Relaxed structures from a DFT study of these cases:
- an O vacancy near the interface of amorphous Al2O3 on amorphous InGa3Zn2O8
- an O vacancy with added NH near the interface of amorphous Al2O3 on amorphous InGa3Zn2O8

They can include metastable forms and reference structures, such as a clean host or a free molecule. Learned potentials proposed many of the starting structures, and made any amorphous part.

A periodic cell (Al52Ga30HIn10NO157Zn20, charge +2), relaxed in r2SCAN:
271
Lattice="11 0 0 0 11 0 0 0 25.3497" pbc="T T T"
Ga 8.367 3.865 0.211
O 7.881 9.37 0.232
O 0.293 9.893 0.285
In 2.512 3.886 0.426
Zn 7.59 0.329 0.717
Zn 3.611 0.67 0.695
O 5.592 7.154 0.676
Ga 9.597 9.08 0.938
Ga 5.539 5.202 0.965
Ga 3.421 7.31 1.028
O 8.942 5.435 1.146
O 5.79 3.187 1.209
O 3.68 5.441 1.188
O 1.514 7.712 1.219
In 10.982 6.171 1.253
O 9.003 2.802 1.598
O 2.991 2.285 1.679
Zn 10.949 2.857 1.701
O 3.306 10.091 1.738
O 0.378 0.975 1.769
Zn 1.452 9.708 1.906
O 9.001 10.548 2.135
O 6.281 0.339 2.171
O 0.782 4.461 2.344
O 9.868 7.775 2.336
Ga 6.044 2.08 2.615
Zn 8.301 6.394 2.749
O 6.011 5.503 2.796
O 3.945 7.801 2.79
O 7.247 7.994 3.029
Ga 10.303 0.367 3.167
Zn 8.704 3.665 3.254
Ga 5.631 7.273 3.344
Ga 2.822 2.004 3.458
Ga 3.866 9.864 3.459
In 7.302 10.002 3.454
O 0.391 9.817 3.607
O 7.294 2.445 3.925
O 4.651 2.522 3.859
Zn 4.765 4.545 3.87
O 0.962 6.709 3.893
Ga 10.718 8.061 3.962
O 2.87 0.34 4.139
Ga 1.276 4.815 4.095
O 10.026 1.851 4.281
O 8.731 5.234 4.28
Zn 2.793 7.147 4.323
O 5.44 9.759 4.394
O 1.78 2.97 4.585
O 3.149 5.233 4.73
O 8.669 10.672 4.916
O 2.986 8.91 5.049
Zn 1.617 10.331 5.135
Ga 8.317 1.516 5.196
O 5.232 7.232 5.184
Ga 5.479 2.432 5.564
O 5.894 4.245 5.597
O 10.053 7.987 5.643
O 0.527 4.697 5.845
Zn 10.711 2.895 5.862
Ga 4.66 8.866 5.984
O 6.666 1.148 6.117
In 7.808 4.955 6.166
Zn 4.776 5.836 6.343
O 8.759 2.875 6.476
In 2.434 3.841 6.562
Zn 10.754 6.324 6.603
O 4.045 2.429 6.741
In 9.128 9.562 6.679
O 0.571 10.29 6.695
O 4.567 10.456 7.004
O 7.094 9.145 7.202
O 0.945 2.456 7.442
Ga 6.351 10.81 7.402
O 9.16 5.755 7.456
O 1.347 7.04 7.487
O 6.296 6.003 7.582
O 3.679 5.094 7.731
Zn 1.499 0.595 7.762
O 4.24 8.048 7.774
Ga 0.867 8.743 7.77
O 8.825 0.248 8.051
Ga 4.448 1.894 8.447
In 8.039 2.226 8.448
O 10.122 8.862 8.462
O 6.138 1.171 8.705
Zn 2.934 6.742 8.677
Ga 3.876 9.788 8.676
In 6.2 7.814 8.772
O 3.143 0.723 8.89
Ga 5.41 4.816 8.905
O 2.048 9.495 8.915
O 7.121 4.041 8.986
Ga 0.366 2.752 9.229
Zn 8.796 5.162 9.254
O 9.633 3.241 9.49
O 5.512 9.696 9.629
O 0.247 0.873 9.686
O 4.518 3.276 9.656
O 1.675 3.953 9.745
Ga 9.587 10.93 9.751
O 4.89 6.297 9.916
O 7.832 7.207 9.914
Ga 9.533 7.894 9.905
O 10.201 6.245 10.267
Zn 1.904 0.036 10.354
O 8.219 1.01 10.54
Zn 6.31 0.244 10.568
O 2.303 6.935 10.667
Ga 3.094 3.314 10.811
O 9.783 9.471 10.959
In 0.865 5.432 11.111
O 3.003 9.818 11.32
O 2.453 1.731 11.515
In 9.137 2.607 11.635
Zn 7.717 6.321 11.72
Ga 4.302 6.413 11.687
O 0.039 3.527 11.851
Ga 2.187 8.342 11.944
O 5.307 1.052 12.029
O 3.488 4.674 12.014
O 8.145 4.474 12.067
O 5.973 6.957 12.349
Zn 3.695 0.16 12.524
O 10.301 1.141 12.815
Ga 1.102 1.504 12.805
Ga 9.809 9.078 12.799
O 8.424 7.855 12.899
O 3.451 7.489 13.014
O 0.59 8.297 12.976
O 0.709 5.619 13.243
Ga 6.167 1.885 13.383
O 1.967 0.019 13.498
Ga 6.667 8.268 13.495
O 8.015 2.128 13.578
O 5.964 3.701 13.647
Al 0.154 3.995 13.56
Al 7.783 4.113 13.784
Zn 4.084 4.171 13.75
O 6.525 10.064 13.752
O 1.36 2.827 14.037
Al 0.688 7.021 14.268
O 9.712 10.04 14.358
N 9.588 4.11 14.516
H 9.68 5.127 14.511
Ga 9.436 0.964 14.551
O 7.486 5.647 14.768
Al 3.724 7.509 14.824
O 4.204 5.724 15.024
O 5.528 1.393 15.101
O 5.764 7.646 15.082
O 3.352 9.299 15.106
Al 1.996 10.47 15.15
O 2.07 6.799 15.297
O 10.269 7.263 15.283
Al 6.481 10.871 15.292
O 3.318 3.441 15.502
Al 5.883 5.815 15.61
O 10.563 1.912 15.846
Al 1.49 2.513 15.832
Al 8.666 6.561 15.846
Al 9.951 9.015 15.837
O 8.088 0.375 15.884
Al 2.578 5.138 15.898
O 2.317 0.951 16.036
O 0.656 9.665 16.05
O 8.276 8.319 16.101
Al 4.824 2.72 16.16
O 0.915 4.273 16.165
Al 9.893 3.577 16.375
O 5.857 4.159 16.485
O 5.745 9.857 16.51
Al 6.587 8.274 16.729
Al 4.086 9.388 16.725
O 8.169 2.86 16.943
O 9.046 5.188 16.95
O 4.149 7.677 17.034
O 6.822 6.428 17.123
Al 7.389 4.389 17.358
Al 8.069 1.2 17.463
O 2.735 5.325 17.642
O 4.396 1.951 17.651
O 2.936 10.199 17.665
O 1.629 2.515 17.817
Al 1.167 9.621 17.793
Al 2.764 1.028 17.925
O 10.387 3.459 18.218
Al 1.271 4.336 18.21
Al 2.975 7 18.156
O 1.5 7.955 18.24
O 10.3 9.107 18.199
O 6.636 0.629 18.331
O 9.449 0.805 18.501
O 6.917 8.564 18.461
O 0.973 0.2 18.629
Al 0.014 1.805 18.581
O 0.215 5.734 18.609
Al 7.339 6.859 18.917
Al 10.844 7.447 18.946
Al 9.553 5.043 18.956
O 7.581 4.794 19.073
O 9.088 6.867 19.09
Al 5.229 1.577 19.2
Al 6.477 10.095 19.375
Al 9.55 10.246 19.383
O 3.501 0.949 19.67
O 4.843 9.358 19.714
O 3.567 6.828 19.793
O 1.959 4.248 20.028
O 6.046 2.928 20.129
O 6.059 6.463 20.087
O 0.543 1.888 20.299
O 8.04 10.05 20.256
Al 1.071 0.143 20.509
Al 6.239 4.714 20.511
O 5.811 0.477 20.624
O 2.216 9.745 20.622
O 9.852 4.695 20.688
O 0.274 7.48 20.69
Al 4.982 7.817 20.661
Al 3.888 10.511 20.693
Al 3.026 5.478 20.762
O 10.525 10.311 20.821
Al 1.412 3.045 21.228
O 4.451 4.62 21.388
Al 6.65 1.834 21.479
Al 0.12 5.783 21.556
Al 1.834 8.173 21.562
O 6.342 8.556 21.674
O 1.885 6.269 21.869
O 3.686 8.177 21.928
Al 7.709 9.572 21.932
O 8.332 2.337 21.968
O 7.266 4.881 22.027
Al 8.93 4.177 22.14
O 2.778 2.447 22.25
O 1.111 0.382 22.308
O 0.543 4.016 22.392
O 4.018 10.931 22.502
Al 10.72 10.176 22.634
Al 4.213 3.402 22.663
O 5.705 2.465 22.846
O 9.873 6.032 22.787
O 9.193 9.05 22.753
O 7.198 0.095 22.873
Al 2.581 0.829 23.064
O 0.908 8.809 23.056
O 5.092 6.392 23.424
Al 8.534 1.361 23.468
Al 6.675 5.76 23.454
Al 4.298 7.921 23.531
Al 9.336 7.467 23.574
Al 5.473 10.817 23.55
O 10.032 0.48 23.897
O 9.334 3.744 23.923
Al 0.098 3.974 24.067
O 7.663 7.106 24.06
O 5.478 9.146 24.16
O 4.107 3.509 24.425
O 2.171 0.559 24.72
O 2.962 8.001 24.666
Al 5.759 2.609 24.768
O 6.696 4.566 24.821
Al 1.135 8.38 24.807
O 5.175 0.88 24.915
O 7.59 1.928 24.872
O 0.976 5.174 25
O 10.349 7.692 25.015
O 0.573 2.604 25.086
Al 6.672 8.197 25.089
Al 0.459 0.755 25.244

A periodic cell (Al52Ga30HIn10NO157Zn20), relaxed in r2SCAN:
271
Lattice="11 0 0 0 11 0 0 0 25.3497" pbc="T T T"
Ga 8.361 3.889 0.223
O 7.864 9.365 0.229
O 0.282 9.894 0.275
In 2.507 3.894 0.425
Zn 7.561 0.32 0.702
Zn 3.605 0.678 0.679
O 5.619 7.184 0.753
Ga 9.584 9.079 0.927
Ga 5.54 5.223 0.955
Ga 3.419 7.326 1.007
O 5.78 3.183 1.202
O 8.938 5.449 1.162
O 3.681 5.458 1.158
In 10.971 6.175 1.249
O 1.502 7.714 1.2
O 8.975 2.81 1.611
O 2.986 2.289 1.675
Zn 10.921 2.859 1.691
O 3.291 10.102 1.722
O 0.361 0.977 1.754
Zn 1.442 9.702 1.892
O 8.984 10.545 2.132
O 6.272 0.341 2.172
O 0.777 4.454 2.328
O 9.863 7.786 2.332
Ga 6.037 2.084 2.611
O 6.008 5.491 2.794
Zn 8.3 6.399 2.77
O 3.919 7.817 2.773
O 7.256 7.99 3.111
Ga 10.292 0.367 3.151
Zn 8.681 3.681 3.265
Ga 5.615 7.274 3.295
Ga 3.848 9.858 3.443
Ga 2.82 2.006 3.455
In 7.286 10.006 3.463
O 0.381 9.823 3.594
O 7.28 2.441 3.932
O 4.648 2.527 3.86
Zn 4.771 4.561 3.893
O 0.958 6.71 3.877
Ga 10.718 8.063 3.958
O 2.86 0.338 4.126
Ga 1.269 4.806 4.077
O 10.022 1.845 4.272
O 8.726 5.235 4.306
Zn 2.805 7.129 4.328
O 5.416 9.778 4.392
O 1.754 2.939 4.582
O 3.112 5.199 4.672
O 8.66 10.673 4.922
O 2.949 8.911 5.037
O 5.145 7.222 5.133
Zn 1.599 10.343 5.124
Ga 8.324 1.52 5.196
Ga 5.497 2.445 5.555
O 5.914 4.253 5.608
O 10.06 7.998 5.643
O 0.535 4.695 5.829
Zn 10.723 2.897 5.851
Ga 4.624 8.853 5.96
O 6.67 1.151 6.117
In 7.823 4.984 6.217
Zn 4.821 5.849 6.376
O 8.775 2.863 6.479
In 2.45 3.851 6.533
Zn 10.766 6.322 6.597
O 4.058 2.425 6.731
In 9.14 9.571 6.685
O 0.565 10.293 6.694
O 4.55 10.447 6.988
O 7.106 9.161 7.206
O 0.962 2.452 7.44
Ga 6.328 10.808 7.375
O 9.206 5.741 7.487
O 1.356 7.043 7.49
O 6.326 6.021 7.618
O 3.672 5.081 7.727
Zn 1.515 0.588 7.761
O 4.232 8.05 7.77
Ga 0.872 8.74 7.766
O 8.867 0.252 8.065
Ga 4.459 1.911 8.444
In 8.05 2.212 8.45
O 10.132 8.858 8.472
O 6.139 1.153 8.698
Zn 2.936 6.71 8.674
Ga 3.876 9.783 8.666
In 6.199 7.816 8.761
O 3.159 0.734 8.893
Ga 5.456 4.823 8.905
O 2.045 9.525 8.899
O 7.136 3.995 9.019
Ga 0.382 2.745 9.219
Zn 8.793 5.133 9.254
O 9.651 3.22 9.504
O 5.497 9.689 9.634
O 0.264 0.874 9.703
O 4.529 3.284 9.658
O 1.67 3.955 9.763
Ga 9.606 10.927 9.769
O 4.881 6.291 9.929
O 7.814 7.276 9.949
Ga 9.531 7.895 9.911
O 10.147 6.236 10.327
Zn 1.921 0.041 10.356
Zn 6.315 0.234 10.558
O 8.225 0.992 10.554
O 2.244 6.935 10.652
Ga 3.104 3.326 10.808
O 9.815 9.469 10.977
In 0.838 5.426 11.123
O 2.997 9.808 11.326
O 2.471 1.739 11.52
In 9.143 2.606 11.638
Zn 7.766 6.316 11.712
Ga 4.358 6.396 11.709
O 0.046 3.52 11.88
Ga 2.189 8.318 11.937
O 5.321 1.038 12.034
O 3.508 4.674 12.024
O 8.153 4.462 12.072
O 6.016 6.93 12.375
Zn 3.702 0.154 12.521
O 10.311 1.126 12.818
Ga 1.109 1.51 12.802
Ga 9.831 9.083 12.824
O 8.456 7.85 12.919
O 3.476 7.483 13
O 0.607 8.3 13.001
O 0.697 5.624 13.26
Ga 6.181 1.875 13.387
O 1.982 0.028 13.502
Ga 6.701 8.251 13.512
O 8.026 2.114 13.583
Al 0.159 3.996 13.589
O 5.973 3.688 13.659
Al 7.793 4.114 13.783
Zn 4.094 4.157 13.758
O 6.543 10.05 13.758
O 1.372 2.824 14.041
Al 0.685 7.025 14.292
O 9.722 10.034 14.392
N 9.586 4.099 14.531
H 9.677 5.115 14.536
Ga 9.447 0.953 14.56
O 7.491 5.65 14.768
Al 3.74 7.509 14.817
O 4.214 5.722 15.021
O 5.534 1.382 15.104
O 5.766 7.643 15.087
O 3.372 9.297 15.107
Al 2.019 10.475 15.153
O 2.087 6.803 15.29
O 10.277 7.262 15.321
Al 6.488 10.86 15.295
O 3.334 3.44 15.504
Al 5.891 5.812 15.614
Al 1.5 2.519 15.836
O 8.088 0.372 15.891
O 10.569 1.908 15.851
Al 2.586 5.139 15.899
Al 8.664 6.562 15.865
Al 9.962 9.016 15.9
O 2.33 0.961 16.033
O 0.682 9.665 16.041
O 0.93 4.277 16.14
O 8.269 8.319 16.101
Al 4.833 2.713 16.165
Al 9.883 3.568 16.379
O 5.861 4.156 16.488
O 5.749 9.85 16.511
Al 6.587 8.269 16.743
Al 4.093 9.379 16.739
O 8.16 2.851 16.95
O 9.035 5.175 16.948
O 4.154 7.67 17.045
O 6.824 6.425 17.122
Al 7.388 4.383 17.372
Al 8.059 1.193 17.472
O 2.743 5.325 17.64
O 2.937 10.207 17.65
O 4.402 1.951 17.657
O 1.636 2.525 17.812
Al 1.182 9.626 17.784
Al 2.768 1.032 17.926
O 10.288 9.116 18.14
O 10.389 3.457 18.207
Al 1.272 4.352 18.22
Al 2.973 6.998 18.17
O 1.501 7.961 18.224
O 6.629 0.617 18.332
O 9.453 0.808 18.488
O 6.915 8.558 18.468
O 0.973 0.206 18.611
Al 0.016 1.809 18.569
O 0.208 5.742 18.557
Al 9.562 5.062 18.944
Al 7.341 6.858 18.931
Al 10.852 7.44 18.949
O 7.581 4.796 19.079
O 9.084 6.877 19.069
Al 5.23 1.564 19.211
Al 6.468 10.081 19.4
Al 9.55 10.245 19.363
O 3.5 0.94 19.671
O 4.817 9.367 19.673
O 3.545 6.832 19.808
O 1.95 4.263 20.035
O 6.051 2.926 20.124
O 6.043 6.457 20.076
O 8.052 10.069 20.24
O 0.548 1.893 20.283
Al 1.067 0.148 20.499
Al 6.226 4.715 20.517
O 5.822 0.479 20.63
O 2.191 9.743 20.599
O 9.867 4.713 20.671
O 0.283 7.493 20.671
Al 4.993 7.842 20.656
Al 3.862 10.478 20.687
Al 3.013 5.491 20.8
O 10.521 10.325 20.8
Al 1.394 3.058 21.224
O 4.45 4.612 21.379
Al 6.657 1.841 21.48
Al 0.135 5.828 21.534
Al 1.823 8.145 21.539
O 6.341 8.573 21.64
O 1.893 6.246 21.934
O 3.681 8.215 21.908
Al 7.699 9.566 21.908
O 8.336 2.35 21.975
O 7.267 4.89 22.026
Al 8.956 4.224 22.143
O 2.766 2.458 22.244
O 1.103 0.387 22.297
O 0.499 3.991 22.393
O 4.009 10.943 22.489
Al 10.715 10.17 22.611
Al 4.207 3.407 22.659
O 9.186 9.052 22.738
O 5.705 2.477 22.842
O 9.864 6.035 22.767
O 7.197 0.093 22.869
O 0.901 8.812 23.044
Al 2.573 0.837 23.05
Al 6.65 5.766 23.448
Al 8.526 1.358 23.462
O 5.074 6.385 23.458
Al 4.288 7.909 23.502
Al 5.465 10.799 23.534
Al 9.322 7.467 23.559
O 10.027 0.478 23.887
O 9.321 3.774 23.941
Al 0.087 3.975 24.069
O 7.653 7.104 24.057
O 5.452 9.143 24.169
O 4.095 3.491 24.423
O 2.161 0.569 24.708
O 2.956 8.011 24.651
Al 5.757 2.605 24.762
O 6.69 4.572 24.825
Al 1.127 8.379 24.787
O 5.176 0.872 24.902
O 7.586 1.923 24.868
O 0.967 5.173 25.001
O 10.336 7.695 25.001
O 0.556 2.604 25.086
Al 6.65 8.19 25.081
Al 0.447 0.755 25.23

A periodic cell (Al52Ga30HIn10NO157Zn20, charge +2), relaxed in r2SCAN:
271
Lattice="11 0 0 0 11 0 0 0 25.3497" pbc="T T T"
Ga 8.359 3.91 0.242
O 7.872 9.403 0.217
O 0.28 9.922 0.282
In 2.514 3.924 0.454
Zn 7.565 0.351 0.722
Zn 3.609 0.692 0.7
O 5.592 7.211 0.681
Ga 9.588 9.111 0.925
Ga 5.542 5.254 0.97
Ga 3.444 7.364 1.01
O 8.954 5.473 1.15
O 5.806 3.218 1.22
O 3.686 5.489 1.171
O 1.52 7.746 1.2
In 10.989 6.207 1.258
O 8.982 2.831 1.624
O 3.003 2.307 1.679
Zn 10.927 2.881 1.709
O 3.307 10.093 1.711
O 0.367 1.001 1.776
Zn 1.449 9.733 1.894
O 8.982 10.574 2.133
O 6.271 0.378 2.19
O 0.802 4.472 2.321
O 9.861 7.812 2.316
Ga 6.04 2.12 2.633
O 6.015 5.535 2.801
Zn 8.299 6.422 2.75
O 3.942 7.827 2.79
O 7.257 8.018 3.078
Ga 10.281 0.398 3.162
Zn 8.693 3.703 3.277
Ga 5.63 7.306 3.356
Ga 3.871 9.866 3.432
Ga 2.83 2.033 3.457
In 7.289 10.03 3.459
O 0.378 9.851 3.586
O 4.647 2.575 3.871
Zn 4.77 4.606 3.901
O 0.942 6.726 3.861
Ga 10.714 8.093 3.937
O 7.273 2.492 3.961
O 2.901 0.358 4.108
Ga 1.268 4.823 4.073
O 10.003 1.885 4.279
O 8.731 5.271 4.303
Zn 2.782 7.152 4.315
O 5.428 9.771 4.396
O 1.757 2.958 4.584
O 3.106 5.231 4.694
O 8.655 10.718 4.917
O 2.953 8.921 5.035
Zn 1.621 10.375 5.079
Ga 8.31 1.56 5.215
O 5.187 7.23 5.181
Ga 5.485 2.482 5.566
O 5.895 4.292 5.629
O 10.048 8.033 5.616
Zn 10.717 2.917 5.836
O 0.516 4.714 5.817
Ga 4.621 8.859 5.962
O 6.656 1.185 6.132
In 7.811 5.016 6.189
Zn 4.801 5.873 6.424
O 8.759 2.9 6.52
In 2.444 3.893 6.524
Zn 10.743 6.353 6.535
O 4.041 2.454 6.742
In 9.11 9.595 6.657
O 0.595 10.344 6.652
O 4.53 10.444 6.992
O 7.082 9.176 7.188
O 0.951 2.477 7.419
O 1.348 7.056 7.413
Ga 6.306 10.825 7.363
O 9.177 5.822 7.479
Zn 1.569 0.631 7.672
O 6.324 6.003 7.672
Ga 0.904 8.77 7.663
O 3.649 5.099 7.778
O 4.22 8.03 7.779
O 8.836 0.252 8.07
Ga 4.433 1.919 8.45
O 10.167 8.865 8.375
In 8.009 2.204 8.479
O 6.103 1.153 8.707
Zn 2.854 6.725 8.67
In 6.185 7.838 8.739
Ga 3.863 9.772 8.667
O 3.125 0.736 8.871
Ga 5.433 4.828 8.94
O 2.042 9.478 8.88
O 7.109 3.981 9.118
Ga 0.34 2.708 9.176
Zn 8.792 5.048 9.154
O 9.639 3.231 9.566
O 5.467 9.681 9.646
O 0.225 0.873 9.687
O 4.485 3.288 9.682
O 1.564 3.935 9.807
Ga 9.547 7.924 9.765
Ga 9.574 10.956 9.779
O 4.911 6.297 10.003
O 7.795 7.482 9.979
Zn 1.859 10.996 10.295
O 10.018 6.24 10.398
O 8.196 1.018 10.546
Zn 6.291 0.221 10.557
O 2.091 6.879 10.615
Ga 3.025 3.292 10.782
O 9.84 9.448 10.923
In 0.732 5.352 11.192
O 2.949 9.792 11.289
O 2.421 1.693 11.477
Zn 8.246 6.372 11.53
In 9.13 2.606 11.702
Ga 4.384 6.267 11.74
Ga 2.192 8.268 11.846
O 5.284 0.982 12.046
O 3.36 4.658 12.026
O 0.012 3.49 12.118
O 8.169 4.513 12.143
Zn 3.638 0.143 12.478
O 6.125 6.448 12.589
O 10.297 0.964 12.728
Ga 9.885 9.049 12.745
Ga 1.058 1.476 12.763
O 3.591 7.508 12.894
O 8.51 7.768 12.925
O 0.634 8.294 12.973
Al 6.902 4.945 13.233
Ga 6.152 1.884 13.347
O 0.552 5.648 13.3
O 7.97 1.825 13.43
O 1.962 0.007 13.508
O 5.721 3.676 13.457
Ga 6.796 8.124 13.588
Zn 3.815 4.008 13.748
O 6.578 9.919 13.755
Al 0.355 4.01 13.873
O 1.581 2.724 13.994
Ga 9.217 0.71 14.322
H 8.905 3.157 14.279
Al 0.67 7.061 14.288
O 9.665 9.898 14.366
Al 3.768 7.548 14.716
N 9.777 3.412 14.752
O 7.429 5.626 14.793
O 4.184 5.716 14.973
O 5.557 1.376 15.087
O 5.744 7.611 15.1
O 3.403 9.308 15.109
O 2.118 6.905 15.224
Al 2.02 10.471 15.155
Al 6.448 10.796 15.259
O 10.206 2.103 15.444
O 10.299 7.24 15.364
O 3.428 3.434 15.586
O 1.037 4.345 15.699
Al 5.796 5.837 15.745
Al 1.803 2.643 15.803
Al 8.699 6.505 15.779
O 8.046 0.305 15.888
Al 2.602 5.266 15.866
Al 9.946 8.974 15.94
O 0.652 9.681 16.033
O 2.253 0.971 16.07
O 8.245 8.23 16.099
Al 4.904 2.661 16.208
O 5.813 4.162 16.514
O 5.753 9.812 16.516
Al 9.589 3.499 16.606
Al 6.595 8.25 16.818
Al 4.099 9.346 16.764
O 8.94 5.139 16.908
O 7.986 2.807 17.082
O 4.184 7.641 17.093
O 6.737 6.393 17.218
Al 7.974 1.1 17.496
Al 7.281 4.423 17.457
O 2.692 5.353 17.616
O 2.909 10.191 17.614
O 4.391 1.903 17.674
O 1.605 2.643 17.751
Al 1.167 9.624 17.777
Al 2.748 1.005 17.944
O 10.284 9.106 18.127
O 10.305 3.41 18.223
Al 2.978 7.017 18.206
O 1.486 7.947 18.214
O 6.588 0.541 18.39
O 9.486 0.795 18.387
Al 1.382 4.384 18.408
O 0.191 5.68 18.541
O 6.959 8.547 18.528
O 0.997 0.251 18.585
Al 0.016 1.818 18.621
Al 9.545 5.053 19.035
Al 7.347 6.853 19.007
Al 10.862 7.41 18.96
O 7.602 4.798 19.144
O 9.101 6.852 19.086
Al 5.218 1.515 19.246
Al 9.574 10.264 19.35
O 4.744 9.351 19.602
Al 6.455 9.998 19.553
O 3.448 0.929 19.689
O 3.539 6.804 19.832
O 6.052 2.892 20.142
O 2 4.279 20.117
O 6.035 6.44 20.127
O 0.589 1.932 20.284
O 8.103 10.204 20.253
Al 1.118 0.168 20.5
Al 6.21 4.688 20.581
Al 4.977 7.849 20.627
O 2.183 9.732 20.587
O 5.757 0.447 20.674
O 9.909 4.691 20.72
O 0.313 7.45 20.673
Al 3.863 10.455 20.71
O 10.567 10.348 20.771
Al 3.053 5.52 20.909
Al 1.423 3.05 21.3
O 4.467 4.588 21.417
O 6.389 8.735 21.393
Al 6.667 1.796 21.514
Al 0.165 5.823 21.614
Al 1.825 8.167 21.559
O 3.705 8.264 21.891
Al 7.747 9.648 21.907
O 8.346 2.372 21.967
O 1.92 6.285 22.007
O 7.276 4.893 22.052
Al 8.947 4.216 22.169
O 1.12 0.426 22.286
O 2.791 2.456 22.284
O 0.55 4.026 22.436
O 3.997 10.94 22.512
Al 10.732 10.212 22.608
Al 4.23 3.392 22.704
O 9.208 9.082 22.725
O 9.863 6.04 22.798
O 7.206 0.158 22.851
O 5.718 2.462 22.867
O 0.911 8.85 23.042
Al 2.581 0.836 23.083
O 5.094 6.432 23.344
Al 8.566 1.438 23.489
Al 6.657 5.791 23.459
Al 4.29 7.938 23.499
Al 5.471 10.847 23.536
Al 9.334 7.496 23.564
O 10.047 0.514 23.88
O 9.331 3.736 23.945
O 7.653 7.152 24.024
Al 0.094 3.988 24.105
O 5.506 9.161 24.081
O 4.117 3.514 24.454
O 2.968 8.048 24.646
O 2.16 0.569 24.729
Al 5.766 2.617 24.798
O 6.698 4.613 24.836
Al 1.137 8.412 24.795
O 5.184 0.883 24.925
O 7.589 1.952 24.887
O 0.972 5.198 25.013
O 10.349 7.726 24.997
O 0.573 2.619 25.107
Al 6.663 8.229 25.067
Al 0.454 0.777 25.256
